Relaxed crystal structures

CsAlTe2 (I-42d), relaxed in HSEsol:
{"group": "I-42d", "cell": {"a": 8.162, "c": 9.229}, "sites": [["Cs", "4a", 0, 0, 0], ["Al", "4b", 0, 0, 0.5], ["Te", "8d", 0.3579, 0.25, 0.125]]}

CaMgTe2 (I-42d), relaxed in HSEsol:
{"group": "I-42d", "cell": {"a": 6.839, "c": 12.952}, "sites": [["Ca", "4a", 0, 0, 0], ["Mg", "4b", 0, 0, 0.5], ["Te", "8d", 0.2822, 0.25, 0.125]]}

LiYTe2 (I-42d), relaxed in HSEsol:
{"group": "I-42d", "cell": {"a": 6.558, "c": 13.343}, "sites": [["Li", "4a", 0, 0, 0], ["Y", "4b", 0, 0, 0.5], ["Te", "8d", 0.2327, 0.25, 0.125]]}
